Relaxed surfaces of V3Ni2CoSi3 (Amm2)

Miller indices refer to the conventional cell with roughly a = 3.6 Å, b = 10.2 Å, c = 5.9 Å. A slab's termination, or an adsorbate's site, needn't be the most stable one. Unless it was free, the lattice is the bulk crystal's, which may come from another functional.

A (102) slab (6 Co, 12 Ni, 18 Si and 18 V atoms, net moment 1 μB), relaxed in r2SCAN with the first 18 atoms held:
54
Lattice="6.9372 0 0 -0.6715 6.9047 0 0 0 27.0926" pbc="T T F"
Si 6.332 1.876 11.836
Si 1.254 6.484 11.836
V 4.336 0.344 12.016
V -0.078 4.349 12.016
Ni 4.429 3.012 12.379
Ni 2.569 4.7 12.379
V 1.793 1.976 12.636
Co 0.041 0.045 12.978
Si 4.752 5.237 12.957
Si 3.823 1.67 14.115
Si 1.292 3.967 14.115
V 6.234 2.435 14.294
V 1.82 6.44 14.294
Ni 6.327 5.103 14.657
Ni 4.467 6.791 14.657
V 3.691 4.068 14.914
Si 0.384 0.423 15.235
Co 1.939 2.137 15.256
Si 4.406 2.293 7.22
Si 1.855 4.608 7.22
V 3.147 0.074 7.584
V -0.231 3.139 7.584
Ni 5.719 0.513 7.871
Ni -0.043 5.742 7.871
V 4.262 4.697 8.112
Si 0.953 1.05 8.346
Co 2.504 2.759 8.325
Si 6.3 4.413 9.601
Si 3.783 6.697 9.601
V 4.967 2.277 9.722
V 1.785 5.164 9.722
Ni 2.523 0.921 10.09
Ni 0.672 2.6 10.09
V 6.181 6.811 10.354
Si 2.843 3.132 10.648
Co 4.398 4.847 10.682
Si 5.727 3.773 16.374
Si 3.201 6.066 16.374
V 4.424 1.618 16.616
V 1.182 4.56 16.616
Ni 1.937 0.256 16.945
Ni 0.068 1.953 16.945
V 5.627 6.2 17.223
Si 2.295 2.529 17.421
Co 3.884 4.281 17.572
Si 5.703 1.24 18.836
V 6.228 3.695 18.802
Si 0.682 5.796 18.836
V 3.075 6.556 18.802
Ni 3.735 2.268 19.132
Ni 1.896 3.937 19.132
V 1.231 1.357 19.319
Co 5.47 6.028 19.633
Si 3.976 4.381 19.922

A (131) slab (10 Co, 20 Ni, 30 Si and 30 V atoms), relaxed in r2SCAN with the first 30 atoms held:
90
Lattice="6.9372 0 0 1.1448 13.7274 0 0 0 24.9083" pbc="T T F"
V 1.304 2.879 10.565
V 4.472 5.79 10.579
V 1.876 9.743 10.565
V 5.045 12.654 10.579
Si 1.87 0.428 10.748
Si 2.442 7.291 10.748
Si 6.871 5.004 10.753
Si 7.443 11.868 10.753
Si 5.309 1.658 11.887
Ni 3.735 3.363 11.864
Si 5.882 8.522 11.887
Ni 4.307 10.227 11.864
V 1.93 5.324 12.262
V 2.502 12.187 12.262
Ni 0.555 1.132 12.475
Co 6.225 6.309 12.471
Ni 1.128 7.995 12.475
Co 6.797 13.173 12.471
V 3.202 0.803 12.857
V 6.37 3.714 12.871
V 3.774 7.666 12.857
V 6.943 10.578 12.871
Si 1.832 2.928 13.045
Si 4.34 5.215 13.04
Si 2.404 9.791 13.045
Si 4.913 12.079 13.04
Ni 5.632 1.287 14.155
Si 0.842 6.445 14.179
Ni 6.205 8.151 14.155
Si 1.415 13.309 14.179
Si 1.625 5.729 7.321
Si 2.197 12.593 7.321
Ni 6.459 0.501 7.422
Ni 7.031 7.365 7.422
V 4.46 2.623 7.748
V 5.032 9.486 7.748
Co 1.936 3.546 7.965
Ni 3.749 5.218 7.992
Co 2.508 10.41 7.965
Ni 4.322 12.081 7.992
Si 4.398 0.183 8.31
Si 6.914 2.523 8.306
V 6.355 4.951 8.338
Si 4.97 7.047 8.31
Si 7.486 9.387 8.306
V 6.927 11.815 8.338
V 2.01 1.019 8.361
V 2.582 7.883 8.361
Ni 1.851 5.424 9.627
Ni 2.424 12.288 9.627
Si 3.443 3.726 9.652
Si 4.015 10.59 9.652
V 6.385 0.557 9.924
V 6.957 7.421 9.924
Co 3.767 1.485 10.146
Co 4.34 8.349 10.146
Ni 5.633 3.176 10.184
Ni 6.205 10.039 10.184
V 3.799 3.257 14.548
V 4.371 10.121 14.548
Co 1.177 4.24 14.772
Ni 3.014 5.919 14.766
Co 1.75 11.103 14.772
Ni 3.586 12.782 14.766
V 1.346 1.657 15.194
V 5.672 5.617 15.162
V 1.918 8.52 15.194
V 6.244 12.481 15.162
Si 3.735 0.866 15.284
Si 6.213 3.139 15.291
Si 4.308 7.73 15.284
Si 6.785 10.003 15.291
Si 2.725 4.359 16.513
Ni 1.167 6.068 16.539
Si 3.298 11.222 16.513
Ni 1.74 12.931 16.539
V 5.7 1.228 16.886
V 6.273 8.092 16.886
Co 3.094 2.169 17.015
Ni 4.895 3.849 17.007
Co 3.667 9.032 17.015
Ni 5.468 10.713 17.007
V 0.555 3.435 17.316
V 3.854 6.474 17.321
V 1.127 10.299 17.316
V 4.426 13.338 17.321
Si 1.203 1.074 17.675
Si 6.157 5.648 17.66
Si 1.776 7.938 17.675
Si 6.729 12.512 17.66

A (140) slab (10 Co, 20 Ni, 30 Si and 30 V atoms, net moment 4.5 μB), relaxed in r2SCAN:
90
Lattice="5.8543 0 0 0 17.7824 0 0 0 25.0424" pbc="T T F"
Co 4.338 17.562 7.663
Si 0.01 4.942 7.915
Si 2.979 13.827 7.885
V 4.717 2.72 8.117
V 1.76 11.698 8.154
Si 0.15 16.193 8.222
Si 2.912 7.345 8.331
Ni 0.645 0.66 8.376
Ni 3.689 5.146 8.434
Ni 3.618 9.494 8.394
Ni 0.788 14.023 8.403
V 5.405 7.396 8.495
Si 5.845 9.892 8.544
V 2.549 16.314 8.457
Si 2.803 1.099 8.555
V 1.629 3.251 8.733
V 4.6 12.084 8.695
Co 1.473 5.93 9.34
Co 4.411 14.877 9.282
V 1.646 8.639 10.031
V 4.592 17.549 9.984
Si 0.008 1.957 10.13
Si 2.937 10.828 10.104
V 5.408 4.432 10.424
V 2.504 13.322 10.394
Si 5.837 13.332 10.408
Ni 0.69 15.553 10.402
Ni 3.617 2.204 10.453
Si 2.904 4.44 10.45
Ni 3.623 6.635 10.455
Ni 0.692 11.091 10.457
V 1.715 0.231 10.736
V 4.652 9.114 10.733
Si 0.005 6.893 10.82
Si 2.93 15.805 10.795
Co 1.46 2.979 11.489
Co 4.386 11.875 11.463
V 1.703 5.693 12.202
Si 2.92 7.918 12.17
V 4.635 14.591 12.155
Si 5.849 16.813 12.154
Si 2.883 1.488 12.521
V 5.416 1.488 12.521
Ni 3.635 3.675 12.525
Ni 0.703 8.178 12.547
V 2.496 10.379 12.521
Si 5.81 10.379 12.521
Ni 0.703 12.579 12.495
Ni 3.635 17.083 12.517
V 1.703 15.064 12.84
Si 5.849 3.944 12.889
V 4.635 6.166 12.887
Si 2.92 12.839 12.872
Co 4.386 8.882 13.579
Co 1.46 17.778 13.554
Si 2.93 4.953 14.248
Si 0.005 13.865 14.222
V 1.715 2.745 14.306
V 4.652 11.644 14.309
Ni 3.617 0.771 14.589
Ni 0.69 5.204 14.64
V 2.504 7.436 14.648
Si 5.837 7.426 14.635
Ni 0.692 9.667 14.585
Ni 3.623 14.122 14.588
Si 2.904 16.317 14.592
V 5.408 16.325 14.618
Si 0.008 1.018 14.913
Si 2.937 9.929 14.938
V 1.646 12.118 15.012
V 4.592 3.208 15.059
Co 1.473 14.828 15.703
Co 4.411 5.88 15.76
V 4.6 8.673 16.348
V 1.629 17.507 16.309
Si 2.803 1.876 16.487
Si 5.845 10.866 16.498
V 5.405 13.361 16.547
V 2.549 4.443 16.586
Ni 0.788 6.734 16.639
Ni 3.618 11.264 16.648
Ni 3.689 15.612 16.609
Ni 0.645 2.315 16.666
Si 2.912 13.412 16.712
Si 0.15 4.564 16.821
V 4.717 0.255 16.926
V 1.76 9.06 16.889
Si 0.01 15.816 17.127
Si 2.979 6.93 17.157
Co 4.338 3.196 17.379

A (122) slab (10 Co, 20 Ni, 30 Si and 30 V atoms), relaxed in r2SCAN with the first 32 atoms held:
90
Lattice="9.3238 0 0 -3.6758 11.2396 0 0 0 24.267" pbc="T T F"
Ni 2.383 2.293 10.739
Ni 0.545 7.913 10.739
Si 5.644 4.983 11.445
Si 3.806 10.603 11.445
V -0.155 1.249 11.483
V -1.993 6.869 11.483
Si 4.247 1.38 11.777
Co 6.561 1.388 11.796
V 3.168 4.646 11.791
Ni 0.545 5.617 11.757
Si 2.409 6.999 11.777
Co 4.723 7.008 11.796
V 1.331 10.266 11.791
Ni -1.293 11.237 11.757
Si 0.982 3.411 12.142
V 7.83 3.894 12.125
Si -0.856 9.031 12.142
V 5.992 9.513 12.125
Ni 5.207 3.217 12.822
Ni 3.369 8.837 12.822
Si 0.982 0.287 13.528
Si -0.856 5.907 13.528
V 2.669 2.173 13.566
V 0.831 7.793 13.566
Ni 5.207 0.921 13.84
Ni 3.369 6.541 13.84
Co 0.061 2.312 13.879
Si 7.071 2.303 13.859
V 5.992 5.57 13.874
Co -1.777 7.932 13.879
Si 5.233 7.923 13.859
V 4.155 11.19 13.874
Si 0.026 3.06 7.174
Si -1.812 8.68 7.174
Si 6.058 5.154 7.619
Si 4.22 10.774 7.619
Ni 4.277 3.797 7.664
Co -0.896 5.074 7.659
V 1.427 5.06 7.68
Ni 2.439 9.416 7.664
Co -2.734 10.693 7.659
V -0.411 10.679 7.68
Si 4.642 1.561 7.793
V 6.846 2.786 7.751
Si 2.804 7.181 7.793
V 5.008 8.406 7.751
V 2.182 2.102 7.96
V 0.344 7.721 7.96
Ni 8.872 1.342 8.591
Ni 7.034 6.962 8.591
V 6.324 0.375 9.363
Si 2.854 4.038 9.381
V 4.486 5.995 9.363
Si 1.016 9.658 9.381
Si 1.421 0.465 9.678
Co 3.76 0.469 9.678
V 0.331 3.691 9.683
Ni 7.048 4.699 9.696
Si -0.417 6.085 9.678
Co 1.922 6.089 9.678
V -1.507 9.311 9.683
Ni 5.21 10.319 9.696
V 5.028 2.938 9.996
V 3.19 8.558 9.996
Si 7.498 2.484 10.088
Si 5.66 8.104 10.088
Si 3.796 4.33 14.168
Si 1.958 9.949 14.168
V 1.315 4.837 14.251
V -0.523 10.457 14.251
Ni -1.322 4.13 14.967
Ni -3.16 9.75 14.967
V 5.515 3.139 15.582
V 3.677 8.758 15.582
Si 3.849 1.315 15.709
Si 2.011 6.935 15.709
V 1.366 0.827 15.873
Ni 7.972 1.755 15.88
Co 2.79 3.275 15.884
V -0.472 6.447 15.873
Ni 6.134 7.375 15.88
Co 0.953 8.895 15.884
Si 0.492 3.155 16.013
Si -1.346 8.775 16.013
V 5.959 0.003 16.221
V 4.122 5.623 16.221
Si 6.576 5.233 16.391
Si 4.738 10.852 16.391
Ni 1.439 5.073 16.75
Ni -0.399 10.693 16.75
